Relaxed point defects in CdGa4Sb4Se (R3m)

Each is one defect in a periodic cell, named by the atoms that it adds and removes. Nearby atoms may have rearranged, and its site needn't be the most stable one. Unless it was free, the lattice is the bulk crystal's, which may come from another functional.

One Se vacancy (Cd7Ga28Sb28Se6, charge +2), relaxed in r2SCAN+rVV10:
69
Lattice="-8.6234 -7.4681 0 2.1559 -11.2021 0 0 -2.4894 17.6692" pbc="T T T"
Se -2.174 -8.735 1.05
Se -4.31 -12.442 1.053
Se -0.043 -12.448 1.053
Se -6.449 -8.724 1.053
Se -4.274 -5.019 1.053
Se 0.04 -4.939 1.051
Ga 0.015 -12.459 3.491
Ga -4.28 -12.429 3.491
Ga -6.493 -8.734 3.491
Ga -2.197 -8.666 3.487
Ga -0.053 -4.965 3.488
Ga -4.316 -4.928 3.49
Ga -6.481 -16.161 3.923
Sb -6.468 -13.623 4.344
Sb -4.311 -9.957 4.337
Sb -0.058 -9.981 4.335
Sb -6.425 -6.255 4.339
Sb -2.141 -13.678 4.36
Sb -2.177 -6.211 4.354
Sb 0.002 -2.502 4.361
Ga -4.319 -17.416 7.028
Ga -6.477 -13.671 7.03
Ga -2.163 -13.686 7.011
Ga -0.013 -9.958 7.02
Ga -4.314 -9.946 6.989
Ga -2.166 -6.209 7.005
Ga -0.012 -2.481 7.011
Sb -0.002 -7.474 7.848
Sb -6.466 -18.677 7.868
Sb -4.311 -14.936 7.861
Sb -6.46 -11.187 7.862
Sb -2.163 -11.212 7.864
Sb -4.303 -7.476 7.858
Sb -2.155 -3.737 7.861
Ga -6.471 -18.671 10.521
Ga -4.313 -14.935 10.511
Ga -6.466 -11.203 10.507
Ga -2.159 -11.2 10.51
Ga -4.319 -7.468 10.503
Ga -0.001 -7.473 10.495
Ga -2.154 -3.734 10.503
Sb -2.142 -16.193 11.349
Sb -2.15 -8.72 11.348
Sb 0.01 -4.998 11.343
Sb -6.459 -16.19 11.361
Sb -4.302 -12.458 11.361
Sb 0.005 -12.461 11.363
Sb -6.457 -8.727 11.361
Ga -2.146 -16.187 13.985
Ga -6.468 -16.138 14.002
Ga -0.04 -12.47 14.003
Ga -4.309 -12.448 13.999
Ga -6.428 -8.746 14
Ga -2.157 -8.703 13.985
Ga -0.014 -4.996 13.977
Sb -4.315 -17.453 14.812
Sb 0.025 -9.98 14.823
Sb 0.007 -2.497 14.811
Sb -6.461 -13.678 14.884
Sb -2.164 -13.722 14.889
Sb -4.274 -9.981 14.887
Sb -2.147 -6.24 14.896
Cd -3.884 -17.21 17.478
Cd -0.412 -9.707 17.489
Cd -0.01 -2.992 17.475
Cd -6.424 -13.691 17.634
Cd -2.173 -13.678 17.636
Cd -4.326 -9.981 17.637
Cd -2.142 -6.221 17.666

One Se vacancy (Cd7Ga28Sb28Se6, charge -2), relaxed in r2SCAN+rVV10:
69
Lattice="-8.6234 -7.4681 0 2.1559 -11.2021 0 0 -2.4894 17.6692" pbc="T T T"
Cd -6.048 -18.015 0.087
Cd -4.627 -15.609 0.113
Cd -2.177 -11.383 0.071
Cd -6.4 -11.286 0.063
Cd -4.192 -7.469 0.062
Cd -2.006 -3.569 0.056
Cd 0.512 -7.82 0.486
Se -4.345 -12.781 0.973
Se 0.248 -12.229 0.976
Se -6.4 -8.755 0.974
Se -2.075 -8.827 1.018
Se 0.033 -5.074 1.011
Se -4.183 -4.919 0.967
Ga -6.855 -15.966 2.847
Ga -4.414 -12.457 3.399
Ga -0.047 -12.352 3.401
Ga -6.521 -8.612 3.404
Ga -4.386 -4.954 3.397
Ga -0.026 -4.918 3.447
Ga -2.209 -8.728 3.456
Sb -4.55 -17.264 4.057
Sb -6.535 -13.717 4.312
Sb -2.188 -13.656 4.258
Sb -4.39 -9.949 4.268
Sb -0.014 -9.902 4.328
Sb -2.205 -6.208 4.276
Sb -0.047 -2.433 4.274
Ga -4.408 -17.359 6.779
Ga -2.191 -13.66 6.925
Ga -4.347 -9.939 6.925
Ga -2.192 -6.205 6.929
Ga -0.037 -2.457 6.924
Ga -6.512 -13.658 6.952
Ga -0.051 -9.931 6.965
Sb -6.49 -18.649 7.82
Sb -4.343 -14.927 7.822
Sb -6.494 -11.179 7.837
Sb -4.373 -7.44 7.769
Sb -2.176 -3.717 7.832
Sb -2.189 -11.192 7.86
Sb -0.03 -7.457 7.862
Ga -6.468 -18.664 10.485
Ga -4.33 -14.948 10.497
Ga -6.481 -11.194 10.492
Ga -2.165 -11.202 10.524
Ga -4.315 -7.472 10.466
Ga -0.016 -7.471 10.517
Ga -2.163 -3.718 10.502
Sb -6.475 -16.203 11.423
Sb -2.149 -16.198 11.37
Sb -4.317 -12.466 11.391
Sb 0.012 -12.446 11.421
Sb -6.456 -8.721 11.38
Sb 0.005 -4.987 11.389
Sb -2.142 -8.732 11.452
Ga -2.148 -16.202 14.04
Ga -6.49 -8.691 14.041
Ga -6.451 -16.235 14.108
Ga -4.302 -12.473 14.062
Ga 0.054 -12.447 14.11
Ga 0.023 -4.984 14.051
Ga -2.093 -8.765 14.177
Sb -6.446 -13.734 14.942
Sb -2.121 -13.725 14.941
Sb -4.311 -9.984 14.939
Sb -2.118 -6.236 14.944
Sb -4.261 -17.441 14.997
Sb 0.04 -2.54 14.997
Sb 0.093 -10.028 15.197

One Sb vacancy (Cd7Ga28Sb27Se7, charge +3), relaxed in r2SCAN+rVV10:
69
Lattice="-8.6234 -7.4681 0 2.1559 -11.2021 0 0 -2.4894 17.6692" pbc="T T T"
Cd -2.151 -11.134 0.039
Cd -2.202 -3.68 0.046
Cd -4.335 -14.998 0.055
Cd 2.087 -11.221 0.055
Cd 0.051 -7.516 0.066
Cd -4.247 -7.448 0.057
Cd -6.472 -11.197 0.769
Se -4.253 -12.492 1.022
Se -0.039 -12.434 1.045
Se -6.46 -8.635 1.028
Se -4.31 -4.976 1.036
Se -0.072 -5.011 1.023
Se -6.457 -16.218 1.057
Se -2.133 -8.692 1.05
Ga -6.487 -16.167 3.505
Ga -4.302 -12.453 3.503
Ga -0.012 -12.431 3.495
Ga -6.48 -8.673 3.504
Ga -2.171 -8.704 3.5
Ga -4.321 -4.968 3.483
Ga -0.035 -4.979 3.499
Sb -4.313 -17.406 4.331
Sb -6.472 -13.688 4.32
Sb -2.142 -13.703 4.333
Sb -4.319 -9.964 4.312
Sb -0.008 -9.959 4.325
Sb -2.171 -6.231 4.335
Sb 0 -2.491 4.308
Ga -4.316 -17.416 6.974
Ga -6.476 -13.688 6.972
Ga -2.157 -13.691 6.975
Ga -4.318 -9.956 6.963
Ga -0.004 -9.952 6.967
Ga -2.163 -6.221 6.977
Ga 0.001 -2.487 6.956
Sb -6.463 -18.68 7.806
Sb -4.307 -14.939 7.825
Sb -6.461 -11.211 7.82
Sb -2.147 -11.212 7.812
Sb -4.309 -7.479 7.81
Sb 0.004 -7.477 7.825
Sb -2.142 -3.739 7.817
Ga -6.484 -18.686 10.434
Ga -2.138 -11.205 10.443
Ga -4.31 -7.473 10.44
Ga -4.271 -14.962 10.457
Ga -6.467 -11.16 10.456
Ga -0.043 -7.49 10.458
Ga -2.153 -3.717 10.451
Sb -6.46 -16.176 11.284
Sb -2.121 -16.205 11.322
Sb -4.318 -12.47 11.288
Sb -6.461 -8.697 11.321
Sb -2.169 -8.741 11.332
Sb 0.035 -5.004 11.302
Sb 0.013 -12.456 11.353
Ga -6.478 -16.666 13.827
Ga -3.858 -12.199 13.819
Ga -0.444 -4.738 13.84
Ga -2.177 -16.176 13.94
Ga -6.454 -8.709 13.935
Ga 0.046 -12.421 13.995
Ga -2.171 -8.724 13.953
Sb -4.276 -17.433 14.95
Sb -2.082 -13.728 14.939
Sb -2.213 -6.282 14.945
Sb -4.326 -9.923 14.95
Sb -0.044 -9.946 14.965
Sb 0.059 -2.449 14.954

One Sb vacancy (Cd7Ga28Sb27Se7, charge -3), relaxed in r2SCAN+rVV10:
69
Lattice="-8.6234 -7.4681 0 2.1559 -11.2021 0 0 -2.4894 17.6692" pbc="T T T"
Cd -4.33 -14.865 0.004
Cd -0.019 -7.437 0.013
Cd -6.463 -18.632 0.068
Cd -6.478 -11.309 0.085
Cd -2.255 -11.274 0.102
Cd -4.319 -7.47 0.072
Cd -2.112 -3.801 0.097
Se -6.472 -16.117 1.009
Se 0.004 -12.458 1.047
Se -6.485 -8.74 1.049
Se -2.171 -8.761 1.067
Se -4.333 -4.973 1.063
Se -4.372 -12.504 1.215
Se 0.01 -5.038 1.158
Ga -6.428 -15.238 3.428
Ga 0.1 -12.411 3.523
Ga -6.537 -8.685 3.538
Ga -2.226 -8.875 3.568
Ga -4.292 -4.972 3.564
Ga -4.843 -13.052 3.843
Ga 0.486 -5.574 3.754
Sb 0.212 -9.764 4.247
Sb -4.467 -17.253 4.259
Sb -2.17 -13.628 4.311
Sb -4.467 -10.209 4.293
Sb -2.131 -6.312 4.294
Sb 0.027 -2.732 4.278
Ga -6.44 -13.515 6.256
Ga -4.326 -17.33 6.912
Ga -4.374 -9.951 6.936
Ga 0.016 -9.869 6.903
Ga -2.138 -6.256 6.938
Ga 0.043 -2.48 6.926
Ga -2.141 -13.699 6.956
Sb -4.404 -14.827 7.749
Sb 0.153 -7.364 7.716
Sb -6.46 -18.655 7.799
Sb -6.461 -11.275 7.827
Sb -2.136 -11.17 7.786
Sb -4.334 -7.452 7.796
Sb -2.12 -3.749 7.814
Ga -4.313 -14.905 10.404
Ga -2.152 -11.175 10.44
Ga -4.326 -7.456 10.442
Ga 0.023 -7.422 10.381
Ga -6.467 -18.656 10.452
Ga -6.471 -11.197 10.466
Ga -2.137 -3.73 10.455
Sb -6.456 -16.165 11.338
Sb -2.144 -16.173 11.337
Sb -2.13 -8.686 11.317
Sb -4.293 -12.442 11.369
Sb 0.007 -12.45 11.359
Sb -6.46 -8.717 11.362
Sb 0.019 -4.983 11.392
Ga -6.473 -16.165 13.999
Ga -2.151 -16.17 13.999
Ga -4.302 -12.44 14.034
Ga -0.011 -12.443 14.026
Ga -6.466 -8.714 14.022
Ga -2.162 -8.684 13.984
Ga 0.002 -4.977 14.051
Sb -4.297 -17.429 14.892
Sb -4.289 -9.957 14.935
Sb -0.007 -9.956 14.896
Sb 0.009 -2.489 14.941
Sb -6.449 -13.7 14.953
Sb -2.148 -13.711 14.961
Sb -2.15 -6.228 14.955

One Sb vacancy (Cd7Ga28Sb27Se7, charge +1), relaxed in r2SCAN+rVV10:
69
Lattice="-8.6234 -7.4681 0 2.1559 -11.2021 0 0 -2.4894 17.6692" pbc="T T T"
Cd -4.276 -7.44 0.028
Cd -6.491 -11.182 0.682
Se -6.475 -16.214 1.019
Se -4.267 -12.474 1.001
Se -0.035 -12.444 0.997
Se -2.147 -8.676 1.031
Se -6.484 -8.625 1.04
Se -0.091 -4.993 1.014
Se -4.365 -4.947 0.994
Ga -0.026 -12.424 3.436
Ga -4.358 -4.938 3.434
Ga -6.5 -16.171 3.459
Ga -4.317 -12.436 3.476
Ga -6.493 -8.673 3.504
Ga -2.187 -8.684 3.475
Ga -0.046 -4.964 3.482
Sb -4.327 -17.399 4.333
Sb -6.481 -13.687 4.299
Sb -2.15 -13.685 4.329
Sb -4.325 -9.955 4.323
Sb -0.023 -9.957 4.302
Sb -2.205 -6.205 4.305
Sb -0.022 -2.477 4.322
Ga -4.321 -17.413 6.986
Ga -6.481 -13.685 6.96
Ga -2.145 -13.698 6.991
Ga -4.318 -9.956 6.983
Ga -0.012 -9.961 6.95
Ga -2.186 -6.208 6.951
Ga -0.018 -2.475 6.984
Sb -6.471 -18.66 7.847
Sb -4.309 -14.934 7.845
Sb -6.473 -11.208 7.839
Sb -2.145 -11.218 7.841
Sb -4.311 -7.476 7.847
Sb -0.018 -7.479 7.778
Sb -2.139 -3.755 7.882
Ga -0.021 -7.454 10.403
Ga -6.47 -18.65 10.505
Ga -4.307 -14.971 10.493
Ga -6.526 -11.21 10.492
Ga -2.123 -11.194 10.493
Ga -4.299 -7.482 10.499
Ga -2.124 -3.769 10.553
Sb -6.499 -16.14 11.349
Sb -4.319 -12.457 11.294
Sb -6.466 -8.718 11.343
Sb -2.142 -16.208 11.378
Sb 0.036 -12.476 11.374
Sb -2.132 -8.731 11.377
Sb 0.038 -5.057 11.448
Ga -3.95 -12.183 13.854
Ga -2.168 -16.236 14.03
Ga -6.744 -15.752 13.986
Ga 0.227 -12.57 14.014
Ga -2.168 -8.814 14.043
Ga -6.599 -8.613 13.979
Ga 0.468 -5.622 14.088
Sb -4.525 -17.23 14.832
Sb -2.068 -13.682 14.889
Sb -8.445 -10.276 14.862
Sb 0.07 -9.992 14.893
Sb -4.424 -9.878 14.937
Sb -2.096 -6.303 14.859
Cd -4.376 -17.462 17.575
Cd 2.085 -13.685 17.59
Cd -2.15 -13.613 17.65
Cd -2.243 -6.19 17.595
Cd 0.029 -9.976 17.652

One Sb vacancy (Cd7Ga28Sb27Se7, charge -1), relaxed in r2SCAN+rVV10:
69
Lattice="-8.6234 -7.4681 0 2.1559 -11.2021 0 0 -2.4894 17.6692" pbc="T T T"
Cd -2.117 -11.245 0.02
Cd -8.553 -7.453 0.03
Cd -4.268 -7.513 0.035
Cd -6.516 -11.341 0.078
Cd 0.066 -7.39 0.081
Cd -1.954 -3.861 0.148
Se -6.375 -16.144 1.02
Se -4.281 -12.524 1.005
Se 0.077 -12.481 1.013
Se -6.437 -8.775 1.015
Se -2.102 -8.767 1.041
Se -4.222 -5.01 1.042
Se 0.163 -5.098 1.456
Ga -6.073 -15.57 3.428
Ga -4.671 -13.044 3.423
Ga 0.119 -12.333 3.453
Ga -2.157 -8.921 3.508
Ga -6.457 -8.759 3.468
Ga -4.134 -4.953 3.51
Ga 0.425 -5.301 4.184
Sb -2.124 -13.608 4.26
Sb -4.413 -10.275 4.255
Sb 0.285 -9.737 4.258
Sb -6.377 -6.182 4.271
Sb -2.082 -6.38 4.36
Sb 0.025 -2.571 4.352
Ga -6.841 -13.496 6.503
Ga -4.384 -17.342 6.915
Ga -2.231 -13.651 6.904
Ga -4.417 -9.959 6.9
Ga -0.051 -9.881 6.901
Ga -2.274 -6.221 6.986
Ga -0.072 -2.381 6.979
Sb -4.53 -14.792 7.591
Sb -6.528 -18.589 7.846
Sb -6.567 -11.187 7.813
Sb -2.201 -11.16 7.784
Sb -4.421 -7.469 7.816
Sb -0.076 -7.424 7.829
Sb -2.223 -3.706 7.81
Ga -4.409 -14.866 10.331
Ga -2.185 -11.16 10.448
Ga -6.507 -18.633 10.49
Ga -6.515 -11.21 10.468
Ga -4.356 -7.457 10.464
Ga -0.027 -7.428 10.481
Ga -2.2 -3.704 10.46
Sb -2.214 -16.154 11.287
Sb -4.331 -12.434 11.347
Sb -6.497 -8.721 11.339
Sb -6.485 -16.152 11.359
Sb -0.028 -12.427 11.369
Sb -2.176 -8.692 11.364
Sb -0.041 -4.963 11.389
Ga -6.472 -16.153 14.021
Ga -2.159 -16.171 13.983
Ga -4.331 -12.445 14.028
Ga -0.015 -12.42 14.038
Ga -6.477 -8.725 13.99
Ga -2.159 -8.692 14.031
Ga -0.02 -4.968 14.049
Sb -4.294 -17.444 14.849
Sb -2.155 -13.706 14.906
Sb -4.305 -9.963 14.913
Sb 0.009 -9.944 14.948
Sb 0.001 -2.478 14.921
Sb -6.477 -13.693 14.953
Sb -2.144 -6.231 14.982
Cd -4.225 -17.456 17.603

One Sb vacancy (Cd7Ga28Sb27Se7, charge -4, atomic moments summing to 0.6 μB), relaxed in r2SCAN+rVV10:
69
Lattice="-8.6234 -7.4681 0 2.1559 -11.2021 0 0 -2.4894 17.6692" pbc="T T T"
Cd -4.36 -14.905 0.036
Cd 0.028 -7.454 0.045
Cd -6.464 -18.612 0.09
Cd -6.476 -11.279 0.06
Cd -2.227 -11.257 0.092
Cd -4.32 -7.473 0.088
Cd -2.114 -3.787 0.104
Se -6.468 -16.139 1.098
Se -4.356 -12.483 1.127
Se 0.003 -12.453 1.059
Se -6.484 -8.736 1.058
Se -2.155 -8.741 1.06
Se -4.328 -4.974 1.069
Se 0.023 -5.02 1.114
Ga 0.016 -12.419 3.566
Ga -2.216 -8.769 3.578
Ga -6.53 -8.679 3.574
Ga -4.269 -4.959 3.59
Ga -6.443 -15.312 3.657
Ga 0.681 -5.45 3.728
Ga -5.021 -12.932 3.75
Sb -4.42 -17.293 4.271
Sb -2.276 -13.609 4.275
Sb -4.411 -10.141 4.283
Sb 0.141 -9.819 4.266
Sb -2.022 -6.21 4.267
Sb -0.007 -2.682 4.273
Ga -6.465 -13.644 6.187
Ga -4.309 -17.353 6.919
Ga -2.165 -13.715 6.921
Ga -4.375 -9.962 6.926
Ga -0.014 -9.898 6.913
Ga -2.122 -6.256 6.915
Ga 0.046 -2.486 6.916
Sb 0.136 -7.397 7.743
Sb -6.462 -18.661 7.797
Sb -4.408 -14.85 7.755
Sb -6.464 -11.333 7.768
Sb -2.151 -11.199 7.795
Sb -4.316 -7.465 7.797
Sb -2.129 -3.748 7.802
Ga -6.462 -18.654 10.443
Ga -4.311 -14.92 10.399
Ga -6.467 -11.207 10.411
Ga -2.156 -11.184 10.441
Ga -4.318 -7.459 10.441
Ga 0.008 -7.442 10.392
Ga -2.143 -3.732 10.444
Sb -6.457 -16.17 11.348
Sb -2.145 -16.178 11.347
Sb -6.457 -8.73 11.347
Sb -2.137 -8.701 11.343
Sb 0.014 -12.45 11.353
Sb -4.297 -12.45 11.359
Sb 0.022 -4.984 11.373
Ga -6.468 -16.17 14.006
Ga -2.152 -16.174 14.009
Ga -4.303 -12.436 14.021
Ga -0.001 -12.442 14.016
Ga -6.468 -8.718 14.01
Ga -2.159 -8.694 14.008
Ga -0.003 -4.972 14.034
Sb -4.297 -17.439 14.909
Sb -6.451 -13.692 14.931
Sb -2.143 -13.703 14.947
Sb -4.295 -9.961 14.946
Sb 0.004 -9.963 14.916
Sb 0.011 -2.492 14.949
Sb -2.147 -6.229 14.958

One Sb vacancy (Cd7Ga28Sb27Se7, charge -2, atomic moments summing to 0.6 μB), loosely relaxed in r2SCAN+rVV10:
69
Lattice="-8.6234 -7.4681 0 2.1559 -11.2021 0 0 -2.4894 17.6692" pbc="T T T"
Cd 0.034 -7.41 0.039
Cd -6.5 -11.323 0.066
Cd -2.159 -11.253 0.058
Cd -4.281 -7.495 0.056
Cd -8.575 -7.438 0.054
Cd -2.012 -3.841 0.12
Se -6.422 -16.123 1.029
Se 0.053 -12.475 1.031
Se -6.454 -8.758 1.029
Se -4.314 -12.508 1.084
Se -2.125 -8.762 1.059
Se -4.265 -4.994 1.054
Se 0.097 -5.071 1.3
Ga -6.272 -15.378 3.451
Ga 0.127 -12.387 3.491
Ga -2.186 -8.884 3.545
Ga -6.52 -8.716 3.502
Ga -4.21 -4.975 3.54
Ga -4.732 -13.005 3.572
Ga 0.569 -5.533 3.996
Sb -4.363 -17.302 4.261
Sb -2.14 -13.622 4.276
Sb -4.443 -10.219 4.27
Sb 0.244 -9.755 4.257
Sb -2.082 -6.335 4.326
Sb 0.03 -2.696 4.301
Ga -6.663 -13.523 6.433
Ga -4.359 -17.339 6.91
Ga -2.192 -13.669 6.922
Ga -4.396 -9.955 6.915
Ga -0.025 -9.87 6.907
Ga -0.028 -2.43 6.931
Ga -2.208 -6.235 6.959
Sb -4.463 -14.814 7.677
Sb -6.501 -18.624 7.814
Sb -6.525 -11.215 7.819
Sb -2.173 -11.164 7.784
Sb -4.38 -7.46 7.8
Sb 0.019 -7.399 7.803
Sb -2.18 -3.725 7.812
Ga -4.368 -14.885 10.374
Ga -2.173 -11.167 10.443
Ga -4.352 -7.452 10.448
Ga -6.497 -18.642 10.462
Ga -6.498 -11.2 10.467
Ga -0.016 -7.428 10.455
Ga -2.178 -3.712 10.457
Sb -6.476 -16.161 11.349
Sb -2.185 -16.163 11.315
Sb -6.487 -8.714 11.349
Sb -2.17 -8.69 11.345
Sb -4.317 -12.435 11.357
Sb -0.015 -12.435 11.364
Sb -0.018 -4.966 11.39
Ga -6.476 -16.164 14.009
Ga -2.161 -16.171 13.994
Ga -4.323 -12.441 14.03
Ga -0.014 -12.429 14.031
Ga -6.474 -8.719 14.006
Ga -2.167 -8.686 14.009
Ga -0.016 -4.968 14.049
Sb -4.299 -17.438 14.875
Sb -6.47 -13.697 14.944
Sb -2.153 -13.706 14.93
Sb -4.3 -9.959 14.926
Sb -0.004 -9.949 14.918
Sb 0.002 -2.48 14.933
Sb -2.151 -6.228 14.968
Cd -4.269 -17.421 17.645

One Ga vacancy (Cd7Ga27Sb28Se7, charge -3), relaxed in r2SCAN+rVV10:
69
Lattice="-8.6234 -7.4681 0 2.1559 -11.2021 0 0 -2.4894 17.6692" pbc="T T T"
Cd -6.465 -18.523 0.056
Cd -4.436 -14.998 0.062
Cd -6.468 -11.206 0.073
Cd -2.151 -11.204 0.066
Cd -4.321 -7.468 0.074
Cd 0.107 -7.533 0.056
Cd -2.155 -3.737 0.081
Se 0.025 -12.44 1.045
Se -2.144 -8.709 1.048
Se -4.307 -12.461 1.053
Se -6.489 -8.706 1.052
Se -4.33 -4.969 1.051
Se 0.002 -5.001 1.054
Se -6.479 -16.172 1.19
Ga -0.029 -12.322 3.54
Ga -2.06 -8.79 3.543
Ga -6.474 -8.575 3.55
Ga -4.393 -5.031 3.548
Ga -4.467 -12.483 3.554
Ga 0.117 -5.024 3.555
Sb -4.565 -17.251 4.215
Sb -6.465 -14.067 4.19
Sb 0.297 -9.798 4.185
Sb -2.169 -13.683 4.286
Sb -4.32 -9.953 4.296
Sb -2.141 -6.247 4.277
Sb -0.006 -2.493 4.289
Ga -4.308 -17.42 6.836
Ga -6.474 -13.666 6.804
Ga -0.019 -9.956 6.808
Ga -2.179 -13.691 6.933
Ga -4.32 -9.949 6.941
Ga -2.136 -6.234 6.923
Ga -0.005 -2.463 6.933
Sb -6.468 -18.648 7.806
Sb -4.332 -14.945 7.812
Sb -6.469 -11.217 7.811
Sb -2.14 -11.203 7.811
Sb -4.31 -7.46 7.808
Sb 0.037 -7.488 7.804
Sb -2.15 -3.744 7.815
Ga -0.001 -7.468 10.448
Ga -6.47 -18.664 10.45
Ga -4.314 -14.931 10.454
Ga -6.472 -11.202 10.458
Ga -2.157 -11.193 10.458
Ga -4.319 -7.463 10.454
Ga -2.157 -3.733 10.463
Sb -6.457 -16.187 11.37
Sb -2.148 -16.19 11.372
Sb -4.302 -12.453 11.368
Sb 0.009 -12.454 11.366
Sb -6.461 -8.723 11.362
Sb -2.15 -8.716 11.367
Sb 0.009 -4.993 11.37
Ga -6.469 -16.179 14.029
Ga -2.157 -16.178 14.035
Ga -4.315 -12.441 14.033
Ga 0.001 -12.438 14.028
Ga -6.475 -8.708 14.024
Ga -2.163 -8.707 14.032
Ga -0.002 -4.98 14.033
Sb -4.3 -17.435 14.935
Sb -6.457 -13.701 14.943
Sb -2.145 -13.7 14.938
Sb -4.306 -9.965 14.943
Sb 0.005 -9.962 14.932
Sb -2.146 -6.233 14.95
Sb 0.009 -2.505 14.932

One Ga vacancy (Cd7Ga27Sb28Se7, charge -2, atomic moments summing to 0.6 μB), loosely relaxed in r2SCAN+rVV10:
69
Lattice="-8.6234 -7.4681 0 2.1559 -11.2021 0 0 -2.4894 17.6692" pbc="T T T"
Cd -6.464 -18.497 0.038
Cd -4.452 -15.023 0.043
Cd -2.154 -11.205 0.047
Cd 0.108 -7.549 0.04
Cd -6.473 -11.195 0.057
Cd -4.319 -7.465 0.059
Cd -2.161 -3.739 0.062
Se -4.317 -12.477 1.028
Se 0.032 -12.431 1.028
Se -6.494 -8.693 1.041
Se -2.15 -8.716 1.042
Se -4.335 -4.966 1.042
Se -0.002 -5.006 1.034
Se -6.491 -16.164 1.225
Ga -4.424 -12.53 3.495
Ga 0.032 -12.316 3.493
Ga -2.085 -8.808 3.518
Ga -6.465 -8.571 3.513
Ga -4.387 -5.017 3.519
Ga 0.048 -5.045 3.503
Sb -4.558 -17.23 4.239
Sb -6.51 -14.017 4.24
Sb 0.285 -9.745 4.213
Sb -2.134 -13.658 4.288
Sb -4.35 -9.983 4.296
Sb -2.18 -6.263 4.289
Sb 0.02 -2.493 4.299
Ga -0.004 -9.945 6.84
Ga -4.297 -17.422 6.854
Ga -6.476 -13.692 6.869
Ga -2.167 -13.684 6.937
Ga -4.317 -9.954 6.941
Ga -2.137 -6.234 6.935
Ga -0.005 -2.466 6.943
Sb -6.458 -18.649 7.816
Sb -4.314 -14.948 7.825
Sb -6.468 -11.218 7.812
Sb -2.136 -11.198 7.81
Sb -4.307 -7.465 7.815
Sb 0.022 -7.487 7.84
Sb -2.15 -3.744 7.823
Ga -6.467 -18.665 10.462
Ga -4.31 -14.931 10.469
Ga -6.47 -11.211 10.465
Ga -2.152 -11.187 10.463
Ga -4.317 -7.465 10.463
Ga -0.003 -7.464 10.483
Ga -2.156 -3.734 10.475
Sb -6.456 -16.187 11.373
Sb -2.148 -16.192 11.375
Sb -4.297 -12.453 11.367
Sb 0.01 -12.453 11.366
Sb -6.459 -8.728 11.357
Sb -2.151 -8.716 11.377
Sb 0.01 -4.988 11.382
Ga -6.467 -16.181 14.032
Ga -2.158 -16.181 14.039
Ga -4.312 -12.439 14.033
Ga 0.002 -12.438 14.027
Ga -6.473 -8.712 14.018
Ga -2.164 -8.711 14.039
Ga 0 -4.978 14.042
Sb -4.302 -17.441 14.927
Sb -6.454 -13.702 14.935
Sb -2.144 -13.701 14.928
Sb -4.308 -9.966 14.938
Sb 0.006 -9.964 14.926
Sb -2.146 -6.234 14.943
Sb 0.009 -2.499 14.925

One interstitial Se atom (Cd7Ga28Sb28Se8, charge -2), relaxed in r2SCAN+rVV10:
71
Lattice="-8.6234 -7.4681 0 2.1559 -11.2021 0 0 -2.4894 17.6692" pbc="T T T"
Cd -4.267 -15.193 0.026
Cd -2.065 -11.059 0.019
Cd -2.441 -3.663 0.028
Cd -6.361 -12.075 0.078
Cd -4.518 -7.649 0.079
Se -6.275 -9.468 0.872
Se -0.022 -12.437 1.031
Se -0.292 -4.806 1.025
Se -6.598 -14.773 1.084
Se -3.921 -12.582 1.069
Se -2.216 -8.653 1.087
Se -4.322 -5.148 1.132
Se -5.452 -17.762 1.664
Ga -6.705 -8.381 3.141
Ga -6.383 -16.18 3.309
Ga -0.005 -4.922 3.441
Ga -0.01 -12.412 3.481
Ga -4.301 -12.34 3.465
Ga -2.204 -8.689 3.546
Ga -4.362 -4.948 3.593
Sb -4.469 -9.821 4.235
Sb -6.444 -13.684 4.287
Sb 0.04 -9.903 4.256
Sb 0.037 -2.422 4.267
Sb -2.16 -13.636 4.354
Sb -2.139 -6.178 4.353
Sb -4.286 -17.347 4.635
Ga -6.44 -13.609 6.93
Ga -4.311 -9.901 6.887
Ga 0.035 -9.908 6.912
Ga 0.052 -2.418 6.921
Ga -2.112 -13.644 6.992
Ga -2.127 -6.181 6.99
Ga -4.225 -17.332 7.21
Sb -2.13 -11.149 7.823
Sb 0.055 -7.442 7.832
Sb -6.434 -18.632 7.863
Sb -4.282 -14.826 7.933
Sb -6.43 -11.154 7.861
Sb -4.237 -7.469 7.923
Sb -2.089 -3.694 7.852
Ga -6.483 -18.699 10.491
Ga -6.47 -11.205 10.505
Ga -2.169 -11.204 10.489
Ga -4.289 -7.49 10.545
Ga 0.014 -7.499 10.473
Ga -2.131 -3.751 10.503
Ga -4.31 -14.894 10.557
Sb -6.445 -16.224 11.36
Sb -2.142 -16.193 11.378
Sb -0.002 -12.476 11.381
Sb -6.462 -8.735 11.385
Sb -2.13 -8.737 11.403
Sb 0.027 -5.041 11.384
Sb -4.314 -12.435 11.451
Ga -6.478 -16.245 13.997
Ga -2.175 -16.236 14.027
Ga -0.046 -12.516 14.03
Ga -6.479 -8.768 14.028
Ga -2.181 -8.773 14.045
Ga 0.004 -5.083 14.039
Ga -4.363 -12.492 14.112
Sb -4.312 -17.506 14.917
Sb -2.173 -13.757 14.932
Sb -0.014 -10.031 14.877
Sb -2.178 -6.289 14.932
Sb -0.01 -2.588 14.856
Sb -6.475 -13.835 15
Sb -4.33 -10.006 14.97
Cd -8.448 -10.694 17.513
Cd -0.287 -9.802 17.602
